Relaxed point defects in GaAlAs2 (P-4m2)

Each is one defect in a periodic cell, named by the atoms that it adds and removes. Nearby atoms may have rearranged, and its site needn't be the most stable one. Unless it was free, the lattice is the bulk crystal's, which may come from another functional.

One interstitial Ga atom (Al12As24Ga13, charge +2, atomic moments summing to 0.6 μB), relaxed in r2SCAN:
49
Lattice="-4.0131 -8.0262 -5.6668 4.0131 -8.0262 5.6668 -8.0262 4.0131 5.6668" pbc="T T T"
Al -6.042 -6.07 -2.822
Al -2.019 -10.149 -2.705
Al -2.02 -5.926 -2.711
As -5.897 -4.012 -1.504
As -6.046 -8.027 -1.383
As -2.031 -8.038 -1.384
As -2.013 -3.937 -1.362
As -2.043 -12.128 -1.348
Ga -7.844 -4.006 -0.112
Ga -4.06 -8.028 0.044
Ga -4.004 -4.009 0.06
Ga -10.039 -4.027 1.337
As -0.004 -14.055 1.428
As -4.034 -10.041 1.436
As -0.021 -10.035 1.404
As -8.044 -6.026 1.428
As -4.033 -6.02 1.439
As -0.046 -6.018 1.424
As -8.041 -1.996 1.43
As -4.028 -1.998 1.442
As -0.014 -2.015 1.448
Al -6.038 -9.996 2.838
Al -2.016 -9.997 2.813
Al 1.982 -10.038 2.8
Al 1.965 -6.019 2.809
Al -6.023 -5.995 2.863
Al -2.035 -6.019 2.859
Al -6.018 -2.023 2.869
Al -2.043 -1.998 2.886
As -6.029 -12.035 4.239
As -6.048 -8.01 4.244
As 1.857 -8.033 4.183
As -2.049 -8.031 4.258
As -6.024 -4.01 4.263
As -2.02 -4.016 4.258
As -6.04 -0.013 4.256
Ga 3.814 -8.034 5.556
Ga -8.023 -8.019 5.668
Ga -4.052 -7.998 5.661
Ga -0.078 -8.026 5.704
Ga -8.008 -4.007 5.678
Ga -4.019 -4.01 5.681
Ga -0.053 -4.026 5.711
Ga -8.014 -0.016 5.681
Ga -4.047 -0.034 5.675
As -4.022 -6.013 7.099
As -0.02 -6.028 7.116
As -4.035 -2.017 7.111
Al -2.024 -6.055 8.516

One interstitial Al atom (Al13As24Ga12, charge +3), relaxed in r2SCAN:
49
Lattice="-4.0131 -8.0262 -5.6668 4.0131 -8.0262 5.6668 -8.0262 4.0131 5.6668" pbc="T T T"
Al -3.994 -8.032 -2.866
Al -6.091 -5.937 -2.847
As -2.003 -12.073 -1.426
As -6.01 -8.026 -1.44
As -1.971 -8.029 -1.435
As -6.005 -3.991 -1.421
As -2.013 -3.983 -1.425
Ga -8.011 -4 -0.021
Ga -4.014 -4.012 -0.003
Ga -3.994 -8.027 0.116
As 0.015 -14.034 1.41
As -3.99 -10.063 1.418
As 0.013 -10.05 1.438
As -7.966 -6.007 1.386
As -3.986 -5.993 1.421
As 0.016 -6.023 1.421
As -7.982 -2.002 1.382
As -4.015 -1.999 1.379
As 0.026 -2.022 1.407
Al -5.998 -10.03 2.815
Al -2 -10.021 2.838
Al -9.922 -6.097 2.821
Al -5.986 -6.037 2.832
Al -1.991 -6.034 2.834
Al -2.075 -2.089 2.819
Al -5.999 -2.016 2.809
Al -9.926 -1.931 2.814
As -5.973 -12.037 4.208
As -5.966 -8.042 4.225
As -1.983 -8.027 4.228
As 1.996 -8.025 4.21
As -5.982 -4.018 4.207
As -1.987 -4.038 4.24
As -5.987 0.013 4.191
Ga -7.999 -0.136 5.548
Ga 0.009 -8.023 5.642
Ga -7.985 -7.9 5.55
Ga -3.991 -4.035 5.648
Ga -3.97 -8.014 5.655
Ga -7.86 -4.032 5.739
Ga 0.005 -4.015 5.657
Ga -4.121 -0.019 5.748
As -0.005 -6.024 7.047
As -3.996 -6.022 7.063
As -3.979 -2.038 7.068
Al -5.973 -6.011 8.476
Al -1.999 -5.999 8.459
Al -5.979 -2.015 8.474
Ga -3.993 -4.013 11.184

As in place of one Al atom (Al23As49Ga24, charge +2), relaxed in r2SCAN:
96
Lattice="8.0262 0 -11.3335 4.0131 12.0393 -5.6668 8.0262 4.0131 11.3335" pbc="T T T"
As 10.024 8.021 -12.757
As 10.017 12.026 -12.758
As 14.049 12.017 -12.735
Ga 12.031 8.037 -11.358
Ga 11.977 12.065 -11.312
As 8.011 2.009 -9.938
As 8.012 6.035 -9.922
As 12.058 6.039 -9.919
As 8.025 10.034 -9.919
As 12.048 10.041 -9.925
As 16.061 14.053 -9.886
Al 10.033 6.047 -8.564
As 10.034 2.003 -8.503
Al 10.026 10.025 -8.511
Al 14.049 10.034 -8.507
Al 14.046 14.041 -8.48
Al 5.994 2.006 -8.447
As 6.005 4.028 -7.09
As 10.031 4.036 -7.065
As 6.011 8.025 -7.093
As 10.039 8.009 -7.088
As 14.049 8.031 -7.095
As 6.016 12.033 -7.114
As 10.037 12.037 -7.071
As 14.045 12.031 -7.089
Ga 8.018 8.013 -5.692
Ga 12.052 8.026 -5.676
Ga 4.034 11.977 -5.697
Ga 8.001 11.969 -5.7
Ga 12.052 12.029 -5.659
Ga 16.046 12.032 -5.665
Ga 7.962 3.992 -5.641
Ga 12.102 3.991 -5.644
As 4.011 2.01 -4.258
As 4.013 6.022 -4.252
As 8.035 6.021 -4.253
As 12.033 6.019 -4.258
As 3.993 10.018 -4.253
As 8.042 10.012 -4.251
As 16.05 10.029 -4.253
As 12.013 14.045 -4.252
As 8.02 2.009 -4.221
As 12.05 10.025 -4.246
As 16.039 14.043 -4.249
Al 6.017 9.999 -2.9
Al 5.996 2.002 -2.826
Al 6.011 6.019 -2.842
Al 10.038 6.009 -2.835
Al 14.052 6.01 -2.845
Al 10.05 10.013 -2.839
Al 14.057 10.025 -2.834
Al 10.059 14.04 -2.776
Al 14.032 14.038 -2.838
Al 18.038 14.032 -2.838
As 2.005 4.015 -1.449
As 6.019 4.01 -1.406
As 10.033 4.014 -1.418
As 14.042 4.023 -1.408
As 6.031 8.044 -1.419
As 10.038 8.016 -1.427
As 14.043 8.009 -1.418
As 10.052 12.019 -1.421
As 14.038 12.034 -1.43
Ga 8.032 4.017 0.006
Ga 12.034 4.004 0.008
Ga 3.986 4.071 -0.03
Ga 8.043 8.022 -0.006
Ga 12.037 8.029 -0.002
Ga 16.072 8.086 -0.039
Ga 12.057 12.038 0.009
Ga 8.092 12.065 0.024
Ga 16.039 12.055 -0.019
As 4.033 2.001 1.394
As 8.044 6.024 1.418
As 12.066 6.022 1.412
As 8.017 10.039 1.401
As 12.034 10.032 1.414
As 12.04 14.054 1.412
Al 6.041 6.031 2.828
Al 10.052 6.021 2.833
Al 10.03 10.04 2.822
Al 14.031 10.041 2.824
Al 10.058 14.042 2.849
Al 14.045 14.028 2.813
As 6.037 4.027 4.245
As 10.034 4.009 4.232
As 10.027 8.033 4.231
As 10.02 12.035 4.246
Ga 12.028 12.021 5.648
Ga 8.049 4.019 5.668
Ga 12.02 4.009 5.665
Ga 8.027 8.03 5.655
Ga 12.016 8.033 5.662
As 8.023 6.027 7.079
Al 10.03 6.017 8.476
Al 10.029 10.044 8.478

As in place of one Ga atom (Al24As49Ga23, charge +2), relaxed in r2SCAN:
96
Lattice="8.0262 0 -11.3335 4.0131 12.0393 -5.6668 8.0262 4.0131 11.3335" pbc="T T T"
As 10.044 8.037 -12.762
As 10.038 12.038 -12.733
As 14.054 12.043 -12.725
Ga 12.042 8.031 -11.332
Ga 12.045 12.037 -11.307
As 8.024 2.041 -9.905
As 8.031 6.014 -9.912
As 12.043 6.028 -9.913
As 8.024 10.042 -9.898
As 12.038 10.029 -9.907
As 16.057 14.065 -9.897
Al 10.088 1.978 -8.482
Al 10.042 6.011 -8.505
Al 10.037 10.019 -8.493
Al 14.043 10.024 -8.497
Al 14.047 14.035 -8.493
As 6.033 4.004 -7.09
As 10.017 4.001 -7.102
As 6.041 8.002 -7.089
As 10.045 8.013 -7.085
As 14.042 8.018 -7.09
As 6.047 12.032 -7.097
As 10.014 12.034 -7.093
As 14.033 12.033 -7.089
Ga 8.029 4.006 -5.66
Ga 12.04 4.002 -5.685
Ga 8.051 8.005 -5.666
Ga 12.051 8.019 -5.66
As 4.015 12.038 -5.666
Ga 12.029 12.036 -5.665
Ga 16.029 12.023 -5.669
Ga 8.067 12.036 -5.604
As 12.041 14.046 -4.255
As 4.008 2.002 -4.236
As 8.027 2.011 -4.238
As 4.023 6.034 -4.244
As 8.033 6.014 -4.243
As 12.045 5.997 -4.242
As 4.016 10.007 -4.239
As 8.045 10.015 -4.244
As 12.035 10.032 -4.249
As 16.05 10.031 -4.244
As 16.036 14.036 -4.249
Al 14.068 6.067 -2.862
Al 6.019 2.006 -2.83
Al 6.032 6.018 -2.835
Al 10.04 6.016 -2.835
Al 10.05 10.028 -2.824
Al 14.039 10.043 -2.847
Al 18.056 10.045 -2.849
Al 6.079 10.059 -2.81
Al 10.052 14.045 -2.831
Al 14.03 14.04 -2.831
Al 18.003 14.068 -2.815
As 2.028 4.028 -1.423
As 6.036 4.013 -1.424
As 10.047 4.01 -1.428
As 14.023 4.011 -1.424
As 6.003 8.034 -1.439
As 10.025 8.019 -1.428
As 14.025 8.037 -1.426
As 10.029 12.041 -1.426
As 14.038 12.037 -1.423
Ga 16.051 8.073 -0.069
Ga 4.041 4.03 0
Ga 8.038 4.016 0.006
Ga 8.02 8.035 -0.012
Ga 12.017 8.043 -0.006
Ga 8.052 12.04 0.021
Ga 12.031 12.025 -0.015
Ga 16.04 12.042 -0.013
Ga 11.993 4.018 0.058
As 4.031 2.025 1.421
As 8.024 6.031 1.409
As 12.025 6.042 1.42
As 8.017 10.032 1.422
As 12.036 10.038 1.422
As 12.037 14.047 1.397
Al 6.024 6.02 2.825
Al 10.014 6.024 2.833
Al 10.025 10.014 2.82
Al 14.042 10.012 2.818
Al 10.057 13.991 2.81
Al 14.019 13.98 2.806
Al 13.99 5.995 2.856
As 6.015 4.015 4.237
As 10.03 4.013 4.236
As 10.025 8.025 4.245
As 10.011 12.022 4.243
Ga 8.021 4.013 5.641
Ga 12.039 11.995 5.598
Ga 12.021 4.011 5.663
Ga 8.016 8.038 5.653
Ga 12.028 8.025 5.653
As 8.025 6.021 7.065
Al 10.007 6.07 8.475

Ga in place of one As atom (Al24As47Ga25, charge -2), relaxed in r2SCAN:
96
Lattice="8.0262 0 -11.3335 4.0131 12.0393 -5.6668 8.0262 4.0131 11.3335" pbc="T T T"
Al 10.064 10.039 -14.177
As 10.026 8.031 -12.763
As 14.07 12.034 -12.752
As 10 12.03 -12.744
Ga 12.036 12.04 -11.371
Ga 8.024 0.12 -11.261
Ga 8.035 3.908 -11.266
Ga 8.04 8.025 -11.31
Ga 12.029 8.019 -11.34
Ga 8.036 12.026 -11.314
As 8.024 6.024 -9.936
As 12.023 6.012 -9.914
As 8.024 10.031 -9.901
As 12.042 10.038 -9.922
As 16.047 14.032 -9.932
Ga 8.027 2.019 -9.849
Al 6.044 1.992 -8.53
Al 10.012 2.004 -8.532
Al 6.042 6.004 -8.505
Al 10.005 6.005 -8.507
Al 6.03 10.035 -8.494
Al 10.036 10.032 -8.505
Al 14.045 10.021 -8.505
As 5.996 4.005 -7.085
As 10.063 4.01 -7.081
As 6.014 8.019 -7.093
As 10.029 8.023 -7.094
As 14.038 8.019 -7.083
As 6.005 12.023 -7.099
As 10.027 12.046 -7.098
As 14.052 12.038 -7.098
Ga 4.032 4.022 -5.651
Ga 8.028 4.013 -5.706
Ga 12.03 4.033 -5.654
Ga 8.019 8.035 -5.673
Ga 12.024 8.025 -5.666
Ga 12.032 12.049 -5.689
Ga 16.064 12.043 -5.673
Ga 8.003 12.064 -5.682
Ga 4.024 8.028 -5.647
As 8.029 2.01 -4.263
As 8.026 6.02 -4.257
As 4.019 10.037 -4.277
As 8.018 10.048 -4.254
As 12.03 10.052 -4.261
As 12.07 14.051 -4.252
As 16.072 14.058 -4.254
As 4.013 2.007 -4.247
As 4.013 6.028 -4.243
As 12.053 6.036 -4.227
As 16.053 10.039 -4.248
Al 6.023 2.007 -2.851
Al 2.021 2.003 -2.814
Al 10.031 2.007 -2.85
Al 2.021 6.017 -2.834
Al 6.021 6.018 -2.84
Al 10.03 6.023 -2.841
Al 14.049 6.025 -2.802
Al 5.999 10.04 -2.846
Al 10.023 10.029 -2.845
Al 14.032 10.027 -2.843
Al 10.06 14.042 -2.844
Al 14.072 14.043 -2.837
As 1.997 4.032 -1.443
As 6.013 4.01 -1.428
As 10.036 4.014 -1.428
As 14.059 3.992 -1.441
As 6.015 8.028 -1.427
As 10.032 8.027 -1.419
As 14.061 8.053 -1.434
As 10.033 12.032 -1.421
As 14.06 12.038 -1.421
Ga 3.988 3.995 -0.015
Ga 8.021 4.01 -0.017
Ga 12.064 4.032 -0.018
Ga 8.017 8.016 -0.007
Ga 12.064 8.004 -0.013
Ga 8.013 12.005 0
Ga 12.046 12.034 -0.004
As 4.054 2.013 1.436
As 8.001 6.012 1.419
As 12.003 6.019 1.433
As 8.042 10.011 1.44
As 12.05 10.024 1.416
As 12.04 14.043 1.426
Al 5.997 6.011 2.829
Al 10.012 6.011 2.824
Al 10.052 10.016 2.841
Al 10.015 14.046 2.823
As 10.047 12.033 4.241
As 6.017 4.01 4.252
As 10.037 4.008 4.253
As 10.04 8.015 4.258
Ga 8.028 4.015 5.673
Ga 8.028 8.019 5.672
As 8.029 6.02 7.102
